Relaxed structures from a DFT study of one Zn atom on free-standing graphene with a divacancy

They can include metastable forms and reference structures, such as a clean host or a free molecule. Learned potentials proposed many of the starting structures, and made any amorphous part.

A slab (C70Zn), relaxed in r2SCAN+rVV10:
71
Lattice="14.7285 0 0 -7.3642 12.7552 0 0 0 14" pbc="T T F"
C 1.687 1.495 5.735
C 0.434 2.218 5.733
C 2.949 2.332 5.743
C 0.528 3.729 5.74
C 2.992 3.793 5.74
C 5.467 3.892 5.746
C 1.772 4.498 5.739
C 4.231 4.574 5.743
C 6.697 4.637 5.747
C -0.607 5.969 5.749
C 1.829 5.961 5.741
C 4.281 6.032 5.742
C 6.727 6.074 5.746
C 0.62 6.691 5.744
C 3.066 6.733 5.741
C 5.519 6.804 5.743
C 0.651 8.128 5.745
C 3.116 8.191 5.74
C 5.575 8.267 5.739
C 1.88 8.873 5.743
C 4.355 8.972 5.738
C 6.819 9.036 5.743
C 1.891 10.297 5.748
C 4.398 10.433 5.739
C 6.913 10.547 5.735
C 5.661 11.27 5.733
C 1.764 0.035 5.771
C 4.284 0.308 5.769
C 6.737 0.353 5.755
C 9.182 0.39 5.759
C 11.625 0.454 5.774
C -0.868 1.554 5.766
C 4.228 1.717 5.755
C 6.694 1.776 5.753
C 9.129 1.805 5.759
C 11.529 1.847 5.775
C 5.456 2.468 5.751
C 7.908 2.506 5.753
C 10.335 2.537 5.766
C 12.784 2.461 5.775
C -1.892 3.873 5.764
C 7.917 3.932 5.751
C 10.366 3.947 5.76
C -0.644 4.53 5.751
C 11.618 4.608 5.76
C 9.148 4.654 5.754
C -3.08 6.021 5.755
C 9.173 6.07 5.754
C -1.826 6.695 5.753
C 10.427 6.744 5.757
C 7.955 6.796 5.751
C -1.801 8.111 5.756
C -4.27 8.156 5.765
C 7.991 8.235 5.755
C -3.019 8.818 5.765
C -0.57 8.833 5.752
C 9.239 8.891 5.77
C -2.988 10.228 5.772
C -5.436 10.304 5.781
C -0.56 10.259 5.755
C -4.182 10.918 5.783
C -1.782 10.96 5.764
C 0.654 10.989 5.752
C 3.119 11.048 5.75
C 8.216 11.21 5.771
C -4.277 12.311 5.781
C -1.835 12.375 5.763
C 0.61 12.412 5.754
C 3.064 12.457 5.763
C 5.584 12.73 5.766
Zn 7.363 12.753 8.267

A slab (C70Zn), relaxed in r2SCAN+rVV10:
71
Lattice="14.7285 0 0 -7.3642 12.7552 0 0 0 14" pbc="T T F"
C 1.749 0.039 5.721
C 4.27 0.315 5.723
C 6.723 0.36 5.696
C 9.168 0.397 5.675
C 11.61 0.461 5.681
C 1.672 1.497 5.687
C -0.885 1.559 5.688
C 4.213 1.723 5.707
C 6.68 1.783 5.691
C 9.115 1.812 5.672
C 11.514 1.855 5.674
C 0.418 2.221 5.673
C 2.934 2.337 5.695
C 5.442 2.475 5.698
C 7.893 2.513 5.679
C 10.32 2.544 5.669
C 12.769 2.468 5.681
C 0.513 3.734 5.678
C 2.978 3.799 5.69
C -1.906 3.88 5.679
C 5.453 3.899 5.694
C 7.903 3.94 5.682
C 10.352 3.954 5.672
C -0.658 4.536 5.68
C 1.758 4.504 5.684
C 4.217 4.58 5.694
C 6.683 4.644 5.691
C 11.603 4.616 5.677
C 9.134 4.661 5.68
C -3.094 6.028 5.687
C -0.621 5.976 5.684
C 1.815 5.967 5.685
C 4.267 6.039 5.693
C 6.713 6.082 5.695
C 9.159 6.077 5.692
C -1.839 6.701 5.691
C 0.606 6.697 5.685
C 3.052 6.74 5.688
C 5.505 6.812 5.694
C 7.941 6.803 5.699
C 10.413 6.751 5.697
C -1.814 8.118 5.703
C 0.637 8.135 5.688
C -4.284 8.163 5.716
C 3.103 8.199 5.685
C 7.978 8.243 5.708
C 5.562 8.275 5.691
C -3.032 8.825 5.719
C -0.583 8.839 5.698
C 1.867 8.88 5.685
C 9.226 8.899 5.724
C 4.342 8.98 5.683
C 6.807 9.044 5.696
C -3.001 10.235 5.731
C -5.45 10.311 5.737
C -0.574 10.266 5.702
C 1.878 10.304 5.683
C 4.386 10.442 5.677
C 6.902 10.557 5.687
C -4.194 10.924 5.742
C -1.795 10.967 5.718
C 0.64 10.996 5.689
C 3.106 11.056 5.679
C 8.204 11.219 5.721
C 5.648 11.281 5.673
C -4.291 12.318 5.736
C -1.848 12.382 5.715
C 0.596 12.419 5.685
C 3.05 12.465 5.677
C 5.57 12.74 5.687
Zn 14.661 0.037 8.331

A slab (C70Zn), relaxed in r2SCAN+rVV10:
71
Lattice="14.7285 0 0 -7.3642 12.7552 0 0 0 14" pbc="T T F"
C 1.771 0.028 5.724
C 4.291 0.303 5.75
C -0.864 1.547 5.733
C 1.693 1.487 5.69
C 4.235 1.712 5.726
C 0.439 2.21 5.694
C 2.955 2.326 5.698
C 5.463 2.464 5.734
C 0.534 3.723 5.705
C 2.999 3.788 5.689
C 5.474 3.887 5.717
C -0.637 4.524 5.737
C 1.778 4.492 5.692
C 4.238 4.569 5.695
C 6.704 4.632 5.73
C -0.6 5.964 5.745
C 1.835 5.956 5.701
C 4.288 6.027 5.689
C 6.734 6.07 5.717
C 0.627 6.686 5.728
C 3.073 6.729 5.692
C 5.526 6.8 5.695
C 7.962 6.791 5.734
C 0.658 8.123 5.741
C 3.123 8.187 5.701
C 7.998 8.231 5.726
C 5.583 8.263 5.689
C 1.887 8.868 5.727
C 9.247 8.887 5.75
C 4.362 8.968 5.692
C 6.827 9.032 5.698
C -5.429 10.299 5.748
C 1.899 10.292 5.745
C 4.406 10.43 5.705
C 6.922 10.545 5.69
C 3.127 11.044 5.737
C 8.224 11.207 5.724
C 5.669 11.269 5.694
C -4.27 12.306 5.748
C 5.592 12.729 5.733
C 6.744 0.349 5.77
C 9.189 0.385 5.776
C 11.632 0.449 5.762
C 6.7 1.772 5.76
C 9.136 1.8 5.782
C 11.535 1.843 5.777
C 7.914 2.502 5.77
C 10.342 2.532 5.784
C 12.79 2.456 5.762
C -1.885 3.868 5.763
C 7.924 3.928 5.759
C 10.373 3.942 5.782
C 9.154 4.65 5.77
C 11.625 4.604 5.776
C -3.073 6.016 5.774
C 9.18 6.066 5.76
C -1.818 6.69 5.767
C 10.434 6.739 5.77
C -1.793 8.106 5.774
C -4.263 8.152 5.768
C -3.011 8.813 5.777
C -0.563 8.828 5.766
C -2.98 10.224 5.775
C -0.553 10.254 5.774
C -4.174 10.913 5.761
C -1.775 10.956 5.777
C 0.661 10.984 5.767
C -1.828 12.371 5.768
C 0.617 12.407 5.774
C 3.071 12.453 5.763
Zn 0 -0.001 8.311

A slab (C70Zn), relaxed in r2SCAN+rVV10:
71
Lattice="14.7285 0 0 -7.3642 12.7552 0 0 0 14" pbc="T T F"
Zn -0.001 0 6.972
C 9.215 0.344 7.002
C 11.696 0.314 6.998
C 4.285 0.375 6.974
C 6.751 0.356 6.992
C 1.864 0.46 6.954
C 11.699 1.748 6.984
C -0.536 1.846 6.955
C 1.891 1.843 6.956
C 4.315 1.789 6.978
C 6.77 1.771 6.995
C 9.23 1.755 6.997
C 3.111 2.525 6.972
C 5.548 2.487 6.993
C 8.004 2.468 7
C 10.476 2.454 6.99
C 12.94 2.468 6.969
C 0.648 2.561 6.957
C -1.82 3.9 6.976
C 3.091 3.933 6.99
C 5.542 3.896 7.008
C 7.998 3.885 7.008
C 10.459 3.883 6.992
C 0.629 3.958 6.973
C -0.61 4.633 6.979
C 1.858 4.645 6.991
C 4.312 4.616 7.011
C 6.772 4.593 7.017
C 9.228 4.589 7.005
C 11.674 4.602 6.987
C -3.069 6.026 6.994
C -0.623 6.049 6.993
C 1.839 6.044 7.011
C 4.295 6.023 7.03
C 6.761 6.007 7.03
C 9.215 6.006 7.012
C 0.601 6.748 7.007
C 3.066 6.732 7.03
C 5.523 6.712 7.04
C 7.984 6.706 7.026
C 10.431 6.73 7.004
C -1.853 6.75 6.995
C 3.049 8.14 7.038
C 5.503 8.111 7.045
C 7.972 8.123 7.027
C -4.312 8.154 7.003
C -1.867 8.167 6.999
C 0.59 8.162 7.016
C 4.27 8.823 7.045
C 6.733 8.798 7.037
C -3.097 8.873 6.997
C -0.637 8.871 7.006
C 1.82 8.86 7.028
C 9.182 8.856 7.011
C 4.25 10.231 7.036
C 6.714 10.195 7.026
C -5.579 10.288 6.998
C -3.115 10.301 6.989
C -0.642 10.288 7.002
C 1.813 10.269 7.023
C 5.47 10.913 7.025
C 7.898 10.91 7.005
C -4.338 11.007 6.983
C -1.869 11 6.99
C 0.591 10.985 7.009
C 3.047 10.967 7.025
C 5.497 12.296 7.004
C -4.335 12.442 6.968
C -1.854 12.412 6.985
C 0.61 12.4 7.001
C 3.076 12.381 7.009
